Relaxed structures from a DFT study of these cases:
- HfCl4 adsorbed on a full inhibitor layer of pyridine (bound by pyridine → pyridine*; 2.5 per nm²) on bare Ru(0001)
- the reaction HfCl4 → HfCl3* + Cl* at a full inhibitor layer of pyridine (bound by pyridine → pyridine*; 2.5 per nm²) on bare Ru(0001)
- HfCl4 adsorbed on a full inhibitor layer of pyridine (bound by pyridine → pyridine*; 2.5 per nm²), less one molecule per cell, on bare Ru(0001)
- the reaction HfCl4 → HfCl3* + Cl* at a full inhibitor layer of pyridine (bound by pyridine → pyridine*; 2.5 per nm²), less one molecule per cell, on bare Ru(0001)

They can include metastable forms and reference structures, such as a clean host or a free molecule. Learned potentials proposed many of the starting structures, and made any amorphous part.

A slab (C20Cl4H20HfN4Ru100), relaxed in r2SCAN+rVV10 with the first 50 atoms held:
149
Lattice="13.485 0 0 -6.7425 11.6784 0 0 0 25" pbc="T T F"
Ru 0 1.557 6
Ru 2.697 1.557 6
Ru 5.394 1.557 6
Ru 8.091 1.557 6
Ru 10.788 1.557 6
Ru -1.349 3.893 6
Ru 1.348 3.893 6
Ru 4.045 3.893 6
Ru 6.742 3.893 6
Ru 9.439 3.893 6
Ru -2.697 6.229 6
Ru 0 6.229 6
Ru 2.697 6.229 6
Ru 5.394 6.229 6
Ru 8.091 6.229 6
Ru -4.046 8.564 6
Ru -1.349 8.564 6
Ru 1.348 8.564 6
Ru 4.045 8.564 6
Ru 6.742 8.564 6
Ru -5.394 10.9 6
Ru -2.697 10.9 6
Ru 0 10.9 6
Ru 2.697 10.9 6
Ru 5.394 10.9 6
Ru 1.348 0.779 8.126
Ru 4.045 0.779 8.126
Ru 6.742 0.779 8.126
Ru 9.439 0.779 8.126
Ru 12.136 0.779 8.126
Ru 0 3.114 8.126
Ru 2.697 3.114 8.126
Ru 5.394 3.114 8.126
Ru 8.091 3.114 8.126
Ru 10.788 3.114 8.126
Ru -1.349 5.45 8.126
Ru 1.348 5.45 8.126
Ru 4.045 5.45 8.126
Ru 6.742 5.45 8.126
Ru 9.439 5.45 8.126
Ru -2.697 7.786 8.126
Ru 0 7.786 8.126
Ru 2.697 7.786 8.126
Ru 5.394 7.786 8.126
Ru 8.091 7.786 8.126
Ru -4.046 10.121 8.126
Ru -1.349 10.121 8.126
Ru 1.348 10.121 8.126
Ru 4.045 10.121 8.126
Ru 6.742 10.121 8.126
Ru 2.694 1.547 10.24
Ru 5.402 1.555 10.247
Ru 8.084 1.561 10.228
Ru 10.785 1.556 10.229
Ru -1.35 3.893 10.228
Ru 1.343 3.877 10.247
Ru 6.744 3.886 10.227
Ru 0.004 6.228 10.237
Ru 5.39 6.231 10.243
Ru 8.094 6.224 10.246
Ru -4.038 8.56 10.249
Ru 1.335 8.569 10.239
Ru 4.048 8.569 10.233
Ru 6.742 8.557 10.237
Ru -0.002 1.552 10.258
Ru 4.054 3.887 10.269
Ru 9.448 3.896 10.253
Ru -2.682 6.226 10.273
Ru 2.696 6.226 10.258
Ru -1.36 8.557 10.27
Ru -5.4 10.896 10.254
Ru -2.686 10.891 10.262
Ru -0.008 10.926 10.289
Ru 2.688 10.889 10.255
Ru 5.388 10.885 10.254
Ru 1.309 0.741 12.274
Ru 4.012 0.789 12.333
Ru 6.764 0.771 12.338
Ru 9.449 0.796 12.274
Ru 12.127 0.752 12.273
Ru 2.706 3.103 12.287
Ru 5.386 3.128 12.316
Ru 8.147 3.112 12.331
Ru 10.815 3.057 12.272
Ru 1.365 5.44 12.329
Ru 9.442 5.426 12.281
Ru 4.037 5.453 12.271
Ru -0.016 7.77 12.276
Ru 2.671 7.771 12.328
Ru 5.39 7.781 12.333
Ru 8.092 7.786 12.282
Ru 1.35 10.148 12.3
Ru 6.74 10.146 12.282
Ru -0.008 3.017 12.392
Ru -1.366 5.427 12.408
Ru 6.725 5.465 12.357
Ru -2.733 7.77 12.353
Ru -4.097 10.097 12.351
Ru -1.294 10.104 12.361
Ru 4.024 10.162 12.374
H -3.495 10.207 13.957
C 8.278 4.434 14.347
N -3.508 8.061 14.305
C -4.211 9.251 14.301
C 2.729 9.583 14.343
C -0.901 3.267 14.436
C 1.399 4.123 14.392
C 5.901 4.918 14.442
N 1.016 5.433 14.417
C -0.366 5.694 14.426
C 3.667 7.333 14.38
N 4.982 7.814 14.411
C 5.134 9.177 14.433
C 0.501 3.007 14.503
C 7.976 3.039 14.481
C 5.623 3.499 14.464
C -1.345 4.656 14.477
C 7.226 5.414 14.46
C 2.524 8.164 14.453
C 4.052 10.106 14.52
N 6.667 2.583 14.611
H 2.452 3.946 14.635
H 9.286 4.724 14.636
H 1.903 10.234 14.619
Cl 3.607 0.922 14.721
H 3.529 6.299 14.683
H 6.138 9.516 14.683
H 11.902 2.507 14.806
H 5.135 5.569 14.825
H -0.617 6.682 14.811
H 0.885 2.072 14.893
H 8.721 2.365 14.88
H 7.429 6.393 14.878
H 1.602 7.775 14.867
Cl -0.948 9.742 14.9
H 4.709 3.188 14.955
H -2.276 4.835 14.998
H 4.204 11.085 14.957
Hf 6.103 0.51 15.104
H -2.906 6.414 15.379
C -3.522 7.298 15.412
C -4.973 9.612 15.439
H -5.47 10.575 15.428
Cl 8.281 0.283 16.101
C -4.252 7.615 16.537
C -5.014 8.789 16.541
Cl 5.355 1.132 17.309
H 9.271 6.962 17.399
H 7.89 9.067 17.412

A slab (C20Cl4H20HfN4Ru100), relaxed in r2SCAN+rVV10 with the first 50 atoms held:
149
Lattice="13.485 0 0 -6.7425 11.6784 0 0 0 25" pbc="T T F"
Ru 0 1.557 6
Ru 2.697 1.557 6
Ru 5.394 1.557 6
Ru 8.091 1.557 6
Ru 10.788 1.557 6
Ru -1.349 3.893 6
Ru 1.348 3.893 6
Ru 4.045 3.893 6
Ru 6.742 3.893 6
Ru 9.439 3.893 6
Ru -2.697 6.229 6
Ru 0 6.229 6
Ru 2.697 6.229 6
Ru 5.394 6.229 6
Ru 8.091 6.229 6
Ru -4.046 8.564 6
Ru -1.349 8.564 6
Ru 1.348 8.564 6
Ru 4.045 8.564 6
Ru 6.742 8.564 6
Ru -5.394 10.9 6
Ru -2.697 10.9 6
Ru 0 10.9 6
Ru 2.697 10.9 6
Ru 5.394 10.9 6
Ru 1.348 0.779 8.126
Ru 4.045 0.779 8.126
Ru 6.742 0.779 8.126
Ru 9.439 0.779 8.126
Ru 12.136 0.779 8.126
Ru 0 3.114 8.126
Ru 2.697 3.114 8.126
Ru 5.394 3.114 8.126
Ru 8.091 3.114 8.126
Ru 10.788 3.114 8.126
Ru -1.349 5.45 8.126
Ru 1.348 5.45 8.126
Ru 4.045 5.45 8.126
Ru 6.742 5.45 8.126
Ru 9.439 5.45 8.126
Ru -2.697 7.786 8.126
Ru 0 7.786 8.126
Ru 2.697 7.786 8.126
Ru 5.394 7.786 8.126
Ru 8.091 7.786 8.126
Ru -4.046 10.121 8.126
Ru -1.349 10.121 8.126
Ru 1.348 10.121 8.126
Ru 4.045 10.121 8.126
Ru 6.742 10.121 8.126
Ru 8.095 1.548 10.238
Ru -0.014 1.572 10.247
Ru 2.697 1.568 10.233
Ru 5.391 1.552 10.244
Ru 10.786 1.56 10.237
Ru -1.352 3.889 10.237
Ru 1.34 3.887 10.237
Ru 6.75 3.884 10.241
Ru 9.454 3.893 10.247
Ru 0.008 6.234 10.231
Ru 5.406 6.219 10.248
Ru -1.35 8.567 10.228
Ru 1.355 8.588 10.246
Ru 4.052 8.557 10.248
Ru 6.752 8.55 10.248
Ru -5.399 10.882 10.244
Ru 2.683 10.889 10.246
Ru 5.398 10.896 10.236
Ru 4.034 3.902 10.252
Ru -2.694 6.233 10.254
Ru 2.699 6.239 10.257
Ru 8.074 6.225 10.255
Ru -4.04 8.558 10.262
Ru -2.679 10.902 10.267
Ru 0.003 10.911 10.301
Ru 1.336 0.735 12.257
Ru 4.012 0.768 12.301
Ru 9.477 0.77 12.283
Ru 12.108 0.756 12.261
Ru 2.679 3.118 12.285
Ru 5.324 3.132 12.335
Ru 10.79 3.074 12.309
Ru 1.363 5.447 12.318
Ru 4.041 5.446 12.269
Ru 9.46 5.442 12.254
Ru -1.355 5.451 12.332
Ru -2.668 7.784 12.275
Ru -0.007 7.798 12.265
Ru -4.064 10.131 12.276
Ru 1.352 10.138 12.347
Ru 6.722 10.133 12.262
Ru 6.735 0.828 12.402
Ru -0.02 3.038 12.442
Ru 8.166 3.105 12.372
Ru 6.766 5.383 12.352
Ru 2.676 7.801 12.369
Ru 5.437 7.766 12.36
Ru 8.14 7.772 12.376
Ru -1.339 10.085 12.393
Ru 4.059 10.141 12.363
Cl 2.536 0.091 14.238
C 1.203 3.587 14.282
C 5.461 2.542 14.423
C -1.217 3.561 14.398
C 5.528 3.956 14.449
C 6.78 4.697 14.446
N 1.267 4.982 14.379
C 0.075 5.652 14.44
C 4.399 7.235 14.428
N 5.408 8.156 14.439
C 5.028 9.498 14.389
N 6.612 1.708 14.467
C 7.845 2.4 14.471
H 2.169 3.09 14.486
C 7.942 3.81 14.5
C -1.205 5.017 14.464
H 9.462 6.005 14.506
C 3.002 7.56 14.5
N 8.504 7.825 14.517
C 2.64 8.932 14.454
C 3.681 9.937 14.488
C 0.009 2.841 14.563
Cl -1.467 8.911 14.612
H 11.339 3.044 14.661
H 4.705 6.247 14.739
H 7.649 9.678 14.745
H 5.806 10.198 14.687
H 8.674 1.806 14.838
H 4.569 2.065 14.811
H 4.618 4.435 14.796
H 0.146 6.691 14.751
H 1.663 9.2 14.83
Hf -0.417 11.276 14.803
H 8.875 4.194 14.893
H 2.342 6.808 14.911
H 3.463 10.901 14.924
H 0.048 1.833 14.956
H -2.004 5.532 14.984
H 6.822 5.601 15.054
C 9.172 6.841 15.14
C 8.163 8.886 15.267
Cl 1.372 11.167 16.36
Cl 4.723 0.019 16.531
C 9.514 6.87 16.479
C -4.993 9.012 16.604
H -3.436 6.033 16.912
H -5.266 9.918 17.13
C -4.307 7.986 17.234
H -4.032 8.056 18.278

A slab (C20Cl4H20HfN4Ru100), relaxed in r2SCAN+rVV10 with the first 50 atoms held:
149
Lattice="13.485 0 0 -6.7425 11.6784 0 0 0 25" pbc="T T F"
Ru 0 1.557 6
Ru 2.697 1.557 6
Ru 5.394 1.557 6
Ru 8.091 1.557 6
Ru 10.788 1.557 6
Ru -1.349 3.893 6
Ru 1.348 3.893 6
Ru 4.045 3.893 6
Ru 6.742 3.893 6
Ru 9.439 3.893 6
Ru -2.697 6.229 6
Ru 0 6.229 6
Ru 2.697 6.229 6
Ru 5.394 6.229 6
Ru 8.091 6.229 6
Ru -4.046 8.564 6
Ru -1.349 8.564 6
Ru 1.348 8.564 6
Ru 4.045 8.564 6
Ru 6.742 8.564 6
Ru -5.394 10.9 6
Ru -2.697 10.9 6
Ru 0 10.9 6
Ru 2.697 10.9 6
Ru 5.394 10.9 6
Ru 1.348 0.779 8.126
Ru 4.045 0.779 8.126
Ru 6.742 0.779 8.126
Ru 9.439 0.779 8.126
Ru 12.136 0.779 8.126
Ru 0 3.114 8.126
Ru 2.697 3.114 8.126
Ru 5.394 3.114 8.126
Ru 8.091 3.114 8.126
Ru 10.788 3.114 8.126
Ru -1.349 5.45 8.126
Ru 1.348 5.45 8.126
Ru 4.045 5.45 8.126
Ru 6.742 5.45 8.126
Ru 9.439 5.45 8.126
Ru -2.697 7.786 8.126
Ru 0 7.786 8.126
Ru 2.697 7.786 8.126
Ru 5.394 7.786 8.126
Ru 8.091 7.786 8.126
Ru -4.046 10.121 8.126
Ru -1.349 10.121 8.126
Ru 1.348 10.121 8.126
Ru 4.045 10.121 8.126
Ru 6.742 10.121 8.126
Ru -0.019 1.549 10.236
Ru 2.689 1.562 10.227
Ru 5.388 1.552 10.239
Ru 8.098 1.556 10.233
Ru 10.785 1.566 10.24
Ru -1.353 3.904 10.235
Ru 1.345 3.91 10.246
Ru 4.033 3.9 10.248
Ru 6.738 3.881 10.23
Ru 9.46 3.897 10.225
Ru 5.393 6.21 10.241
Ru 8.073 6.221 10.236
Ru 1.349 8.571 10.236
Ru 4.041 8.564 10.236
Ru 6.744 8.564 10.246
Ru -5.405 10.888 10.245
Ru 0.004 6.237 10.272
Ru 2.686 6.234 10.257
Ru -2.695 6.253 10.258
Ru -4.036 8.568 10.273
Ru -1.36 8.557 10.267
Ru -2.682 10.895 10.27
Ru 0 10.909 10.281
Ru 2.684 10.897 10.26
Ru 5.389 10.885 10.264
Ru 9.449 5.441 12.236
Ru 1.341 0.746 12.261
Ru 4.008 0.775 12.292
Ru 9.461 0.772 12.296
Ru 12.129 0.769 12.273
Ru 0.014 3.047 12.309
Ru 2.694 3.136 12.263
Ru 5.33 3.122 12.344
Ru 8.16 3.122 12.326
Ru 4.007 5.421 12.28
Ru 6.736 5.38 12.323
Ru -1.386 5.474 12.349
Ru 5.446 7.736 12.329
Ru -0.007 7.835 12.322
Ru 2.675 7.774 12.324
Ru 8.088 7.768 12.271
Ru -4.071 10.136 12.291
Ru -1.347 10.12 12.327
Ru 6.745 10.114 12.302
Ru 1.372 10.171 12.329
Ru 6.748 0.82 12.408
Ru 10.836 3.1 12.355
Ru 1.326 5.418 12.392
Ru -2.764 7.818 12.395
Ru 4.044 10.136 12.375
Cl 2.508 0.197 14.295
N 0.542 4.86 14.339
H 8.795 6.285 14.313
C 4.304 7.127 14.327
C 5.49 9.168 14.328
N 6.796 1.738 14.443
C 5.568 2.434 14.444
C 7.952 2.563 14.402
C -0.642 2.672 14.44
C 11.514 3.284 14.445
C 0.543 3.466 14.392
C 7.893 3.976 14.44
C 6.644 4.716 14.421
N 5.518 7.787 14.407
C 5.478 3.842 14.471
C -1.934 4.736 14.494
C -0.715 5.457 14.452
C 3.028 7.777 14.455
N -3.515 7.972 14.51
C 3.06 9.203 14.502
C 4.287 9.928 14.508
H 4.356 6.078 14.605
H 6.452 9.645 14.567
H 1.494 3.02 14.685
Cl -0.198 8.804 14.729
H -0.538 1.647 14.789
H 4.736 1.846 14.809
H 8.839 2.079 14.786
H 4.535 4.227 14.844
H 8.79 4.453 14.813
H -0.702 6.473 14.818
Hf 0.318 11.304 14.791
H -2.784 5.265 14.905
H 2.216 7.239 14.932
H -2.545 9.746 14.918
H 6.586 5.65 14.973
C 9.041 7.108 14.977
H 2.214 9.68 14.959
H 4.328 10.905 14.972
H 10.764 2.788 15.059
C -3.252 9.03 15.298
C 8.399 7.241 16.196
Cl 8.876 0.076 16.287
Cl -1.412 11.496 16.437
H 7.674 6.498 16.498
C -3.852 9.238 16.529
C -4.783 8.329 16.999
H -3.575 10.119 17.09
H 8.22 8.465 17.959

A slab (C20Cl4H20HfN4Ru100), relaxed in r2SCAN+rVV10 with the first 50 atoms held:
149
Lattice="13.485 0 0 -6.7425 11.6784 0 0 0 25" pbc="T T F"
Ru 0 1.557 6
Ru 2.697 1.557 6
Ru 5.394 1.557 6
Ru 8.091 1.557 6
Ru 10.788 1.557 6
Ru -1.349 3.893 6
Ru 1.348 3.893 6
Ru 4.045 3.893 6
Ru 6.742 3.893 6
Ru 9.439 3.893 6
Ru -2.697 6.229 6
Ru 0 6.229 6
Ru 2.697 6.229 6
Ru 5.394 6.229 6
Ru 8.091 6.229 6
Ru -4.046 8.564 6
Ru -1.349 8.564 6
Ru 1.348 8.564 6
Ru 4.045 8.564 6
Ru 6.742 8.564 6
Ru -5.394 10.9 6
Ru -2.697 10.9 6
Ru 0 10.9 6
Ru 2.697 10.9 6
Ru 5.394 10.9 6
Ru 1.348 0.779 8.126
Ru 4.045 0.779 8.126
Ru 6.742 0.779 8.126
Ru 9.439 0.779 8.126
Ru 12.136 0.779 8.126
Ru 0 3.114 8.126
Ru 2.697 3.114 8.126
Ru 5.394 3.114 8.126
Ru 8.091 3.114 8.126
Ru 10.788 3.114 8.126
Ru -1.349 5.45 8.126
Ru 1.348 5.45 8.126
Ru 4.045 5.45 8.126
Ru 6.742 5.45 8.126
Ru 9.439 5.45 8.126
Ru -2.697 7.786 8.126
Ru 0 7.786 8.126
Ru 2.697 7.786 8.126
Ru 5.394 7.786 8.126
Ru 8.091 7.786 8.126
Ru -4.046 10.121 8.126
Ru -1.349 10.121 8.126
Ru 1.348 10.121 8.126
Ru 4.045 10.121 8.126
Ru 6.742 10.121 8.126
Ru -0.014 1.543 10.243
Ru 2.689 1.567 10.226
Ru 5.391 1.559 10.231
Ru 8.104 1.557 10.233
Ru -1.348 3.9 10.239
Ru 1.348 3.907 10.244
Ru 4.033 3.901 10.246
Ru 6.739 3.884 10.229
Ru 9.459 3.9 10.231
Ru 2.692 6.234 10.248
Ru 8.08 6.221 10.245
Ru 1.344 8.558 10.237
Ru 6.737 8.553 10.224
Ru -5.4 10.887 10.243
Ru -2.671 10.888 10.245
Ru 5.387 10.885 10.24
Ru 10.784 1.562 10.254
Ru -2.696 6.247 10.261
Ru 0.001 6.228 10.263
Ru 5.392 6.222 10.259
Ru -4.04 8.566 10.268
Ru -1.358 8.568 10.257
Ru 4.039 8.566 10.259
Ru -0.005 10.91 10.283
Ru 2.689 10.904 10.286
Ru 1.383 0.758 12.253
Ru 4.03 0.767 12.278
Ru 9.439 0.774 12.3
Ru 12.128 0.754 12.271
Ru 0.017 3.037 12.32
Ru 2.692 3.13 12.27
Ru 5.328 3.12 12.344
Ru 8.16 3.13 12.333
Ru 3.994 5.437 12.272
Ru 6.728 5.396 12.322
Ru 9.445 5.449 12.25
Ru -1.382 5.468 12.347
Ru 0.008 7.821 12.299
Ru 2.672 7.762 12.274
Ru 8.073 7.775 12.251
Ru -4.017 10.14 12.289
Ru -1.358 10.134 12.325
Ru 6.751 0.85 12.384
Ru 10.837 3.1 12.351
Ru 1.359 5.426 12.391
Ru 5.408 7.729 12.401
Ru -2.749 7.813 12.409
Ru 1.36 10.119 12.369
Ru 4.013 10.144 12.419
Ru 6.77 10.135 12.355
Cl 2.622 0.11 14.261
N 0.573 4.871 14.314
H 8.442 6.805 14.304
C 7.938 2.591 14.421
C 11.546 3.305 14.443
C 0.574 3.482 14.398
C 7.906 4.01 14.438
C 6.67 4.771 14.424
C -0.678 5.477 14.434
N 6.096 8.07 14.434
C 6.852 9.259 14.374
C 6.274 10.559 14.448
N 6.766 1.782 14.461
C 5.547 2.512 14.456
C -0.61 2.693 14.454
C 5.486 3.929 14.465
C -1.9 4.759 14.488
C 4.737 8.199 14.486
Cl 0.907 8.75 14.541
C 4.067 9.483 14.52
C 4.832 10.676 14.474
N -3.183 7.704 14.568
H 1.527 3.039 14.69
H 7.871 9.15 14.729
Hf 0.198 11.293 14.703
H -0.51 1.678 14.825
H 4.701 1.944 14.822
H 8.813 2.089 14.81
H 4.551 4.37 14.799
H 8.809 4.496 14.788
H -0.641 6.5 14.781
H -2.753 5.281 14.9
H 4.202 7.336 14.874
H 6.875 11.354 14.869
H 4.383 11.577 14.879
H 6.626 5.715 14.964
C 9.162 7.161 15.047
H 3.095 9.52 14.98
H 10.79 2.817 15.058
H -1.417 8.603 15.086
C -2.303 8.139 15.482
Cl 2.06 11.609 16.185
Cl -1.563 11.164 16.283
C 8.884 7.022 16.393
H 7.937 6.591 16.691
C -2.492 8.014 16.849
C -3.66 7.442 17.325
H -1.728 8.39 17.515
H -3.839 7.336 18.387

A slab (C20H20N4Ru100), relaxed in r2SCAN+rVV10 with the first 50 atoms held:
144
Lattice="13.485 0 0 -6.7425 11.6784 0 0 0 22.5" pbc="T T F"
Ru 0 1.557 6
Ru 2.697 1.557 6
Ru 5.394 1.557 6
Ru 8.091 1.557 6
Ru 10.788 1.557 6
Ru -1.349 3.893 6
Ru 1.348 3.893 6
Ru 4.045 3.893 6
Ru 6.742 3.893 6
Ru 9.439 3.893 6
Ru -2.697 6.229 6
Ru 0 6.229 6
Ru 2.697 6.229 6
Ru 5.394 6.229 6
Ru 8.091 6.229 6
Ru -4.046 8.564 6
Ru -1.349 8.564 6
Ru 1.348 8.564 6
Ru 4.045 8.564 6
Ru 6.742 8.564 6
Ru -5.394 10.9 6
Ru -2.697 10.9 6
Ru 0 10.9 6
Ru 2.697 10.9 6
Ru 5.394 10.9 6
Ru 1.348 0.779 8.126
Ru 4.045 0.779 8.126
Ru 6.742 0.779 8.126
Ru 9.439 0.779 8.126
Ru 12.136 0.779 8.126
Ru 0 3.114 8.126
Ru 2.697 3.114 8.126
Ru 5.394 3.114 8.126
Ru 8.091 3.114 8.126
Ru 10.788 3.114 8.126
Ru -1.349 5.45 8.126
Ru 1.348 5.45 8.126
Ru 4.045 5.45 8.126
Ru 6.742 5.45 8.126
Ru 9.439 5.45 8.126
Ru -2.697 7.786 8.126
Ru 0 7.786 8.126
Ru 2.697 7.786 8.126
Ru 5.394 7.786 8.126
Ru 8.091 7.786 8.126
Ru -4.046 10.121 8.126
Ru -1.349 10.121 8.126
Ru 1.348 10.121 8.126
Ru 4.045 10.121 8.126
Ru 6.742 10.121 8.126
Ru -0.007 1.539 10.236
Ru 5.406 1.548 10.244
Ru 2.692 1.563 10.236
Ru 10.791 1.567 10.241
Ru -1.344 3.897 10.238
Ru 1.347 3.903 10.243
Ru 6.741 3.89 10.233
Ru 9.458 3.899 10.237
Ru 0.006 6.23 10.242
Ru 6.736 8.56 10.233
Ru -2.695 10.899 10.248
Ru -0.007 10.906 10.244
Ru 5.387 10.89 10.244
Ru 8.08 1.549 10.255
Ru 4.03 3.9 10.251
Ru -2.702 6.248 10.261
Ru 2.689 6.242 10.255
Ru 5.389 6.224 10.262
Ru 8.079 6.227 10.25
Ru -4.048 8.567 10.252
Ru -1.356 8.564 10.252
Ru 1.349 8.567 10.262
Ru 4.044 8.566 10.253
Ru -5.396 10.892 10.254
Ru 2.693 10.903 10.256
Ru 1.403 0.755 12.272
Ru 4.008 0.758 12.283
Ru 9.445 0.776 12.274
Ru 12.138 0.763 12.271
Ru 0.02 3.039 12.339
Ru 2.683 3.088 12.277
Ru 5.332 3.122 12.336
Ru 8.155 3.132 12.34
Ru 3.991 5.431 12.277
Ru 6.738 5.411 12.336
Ru -1.386 5.482 12.334
Ru 9.438 5.467 12.263
Ru 0.027 7.823 12.282
Ru 2.646 7.786 12.293
Ru 8.088 7.778 12.269
Ru -4.036 10.151 12.281
Ru -1.336 10.152 12.286
Ru 1.318 10.154 12.288
Ru 6.743 0.765 12.425
Ru 10.837 3.117 12.352
Ru 1.354 5.446 12.406
Ru 5.404 7.729 12.402
Ru -2.718 7.84 12.388
Ru 3.973 10.148 12.423
Ru 6.768 10.152 12.392
N 6.716 1.813 14.301
N 0.584 4.961 14.347
C 5.532 2.541 14.434
C 7.9 2.543 14.422
C -1.974 3.451 14.435
C 0.542 3.571 14.425
C 6.713 4.757 14.443
C -0.653 5.599 14.421
C 6.721 9.28 14.414
C -0.66 2.81 14.473
C 5.494 3.962 14.477
C 7.934 3.965 14.478
C -1.898 4.911 14.462
N -2.87 8.058 14.537
N 5.992 8.075 14.453
C 4.626 8.159 14.463
C 3.903 9.422 14.496
C 4.646 10.642 14.481
C 6.103 10.566 14.47
H 8.859 6.968 14.629
H 1.48 3.108 14.727
H -0.598 6.635 14.741
H -1.135 9.18 14.676
H 4.674 1.957 14.753
H 8.756 1.961 14.754
H 4.579 4.43 14.831
H 4.114 7.275 14.838
H 7.731 9.189 14.8
H -0.593 1.796 14.853
H 8.841 4.426 14.857
H -2.746 5.459 14.853
H 2.901 9.411 14.908
H 6.671 11.376 14.915
H 4.184 11.534 14.893
H 6.699 5.711 14.967
H 10.743 2.998 15.063
C -3.924 7.561 15.217
C -1.986 8.799 15.239
C -4.14 7.794 16.563
C -2.135 9.076 16.587
H 8.463 7.374 17.031
H -1.39 9.688 17.079
C -3.234 8.574 17.27
H -3.38 8.782 18.323

A slab (C15Cl4H15HfN3Ru100), relaxed in r2SCAN+rVV10 with the first 50 atoms held:
138
Lattice="13.485 0 0 -6.7425 11.6784 0 0 0 22.5" pbc="T T F"
Ru 0 1.557 6
Ru 2.697 1.557 6
Ru 5.394 1.557 6
Ru 8.091 1.557 6
Ru 10.788 1.557 6
Ru -1.349 3.893 6
Ru 1.348 3.893 6
Ru 4.045 3.893 6
Ru 6.742 3.893 6
Ru 9.439 3.893 6
Ru -2.697 6.229 6
Ru 0 6.229 6
Ru 2.697 6.229 6
Ru 5.394 6.229 6
Ru 8.091 6.229 6
Ru -4.046 8.564 6
Ru -1.349 8.564 6
Ru 1.348 8.564 6
Ru 4.045 8.564 6
Ru 6.742 8.564 6
Ru -5.394 10.9 6
Ru -2.697 10.9 6
Ru 0 10.9 6
Ru 2.697 10.9 6
Ru 5.394 10.9 6
Ru 1.348 0.779 8.126
Ru 4.045 0.779 8.126
Ru 6.742 0.779 8.126
Ru 9.439 0.779 8.126
Ru 12.136 0.779 8.126
Ru 0 3.114 8.126
Ru 2.697 3.114 8.126
Ru 5.394 3.114 8.126
Ru 8.091 3.114 8.126
Ru 10.788 3.114 8.126
Ru -1.349 5.45 8.126
Ru 1.348 5.45 8.126
Ru 4.045 5.45 8.126
Ru 6.742 5.45 8.126
Ru 9.439 5.45 8.126
Ru -2.697 7.786 8.126
Ru 0 7.786 8.126
Ru 2.697 7.786 8.126
Ru 5.394 7.786 8.126
Ru 8.091 7.786 8.126
Ru -4.046 10.121 8.126
Ru -1.349 10.121 8.126
Ru 1.348 10.121 8.126
Ru 4.045 10.121 8.126
Ru 6.742 10.121 8.126
Ru 5.4 1.548 10.243
Ru 2.702 1.55 10.244
Ru 10.787 1.552 10.233
Ru -1.353 3.879 10.24
Ru 1.339 3.881 10.244
Ru 4.037 3.9 10.221
Ru 0.008 6.223 10.21
Ru 1.354 8.572 10.249
Ru 4.054 8.563 10.237
Ru 6.751 8.557 10.243
Ru -2.693 10.892 10.243
Ru 2.692 10.89 10.248
Ru 0.001 1.565 10.257
Ru 8.076 1.555 10.272
Ru 6.75 3.884 10.266
Ru 9.444 3.892 10.258
Ru -2.701 6.22 10.256
Ru 2.705 6.23 10.254
Ru 5.402 6.218 10.266
Ru 8.084 6.222 10.27
Ru -4.045 8.567 10.251
Ru -1.352 8.565 10.25
Ru -5.39 10.888 10.262
Ru 0.002 10.893 10.257
Ru 5.395 10.889 10.267
Ru 1.351 0.769 12.28
Ru 4.012 0.816 12.285
Ru 9.464 0.773 12.268
Ru 12.14 0.761 12.274
Ru 2.727 3.089 12.299
Ru 5.342 3.097 12.287
Ru 8.158 3.09 12.347
Ru 10.806 3.081 12.281
Ru -1.362 5.432 12.342
Ru 1.358 5.44 12.303
Ru 4.044 5.414 12.282
Ru 9.435 5.439 12.28
Ru -2.67 7.763 12.318
Ru 0.006 7.777 12.26
Ru 2.667 7.765 12.339
Ru 5.4 7.782 12.318
Ru -1.314 10.088 12.291
Ru 1.333 10.099 12.31
Ru 6.752 10.168 12.285
Ru 6.726 0.738 12.353
Ru -0.01 3.039 12.43
Ru 6.73 5.428 12.38
Ru 8.108 7.784 12.36
Ru -4.059 10.171 12.425
Ru 4.054 10.158 12.381
C -1.175 3.459 14.427
C 1.215 3.925 14.385
N 1.033 5.288 14.371
C -0.284 5.753 14.382
C 3.847 7.317 14.388
C -4.144 7.39 14.408
N -2.817 7.81 14.408
N 5.044 8.006 14.383
C -2.593 9.167 14.385
C 2.521 9.383 14.411
C 4.961 9.392 14.41
C -1.414 4.895 14.465
C 2.577 7.949 14.496
C 8.233 8.277 14.505
C -4.966 9.704 14.505
C 3.746 10.121 14.536
C 0.162 2.983 14.582
H 2.242 3.603 14.595
H 3.929 6.258 14.649
H -1.559 9.459 14.598
C -3.617 10.149 14.562
H 11.497 2.801 14.729
Hf 6.184 2.952 14.653
H 9.197 6.346 14.689
H -0.405 6.793 14.686
H 1.59 9.883 14.693
H 5.883 9.888 14.693
Cl 6.457 0.455 14.83
Cl 8.706 2.892 14.768
H -2.322 5.268 14.924
Cl 6.585 5.378 14.903
H 1.749 7.377 14.89
H 7.302 7.92 14.93
H -5.724 10.389 14.865
H 0.383 2.003 14.985
H -3.351 11.123 14.957
H 3.741 11.121 14.952
Cl 4.368 2.942 16.189
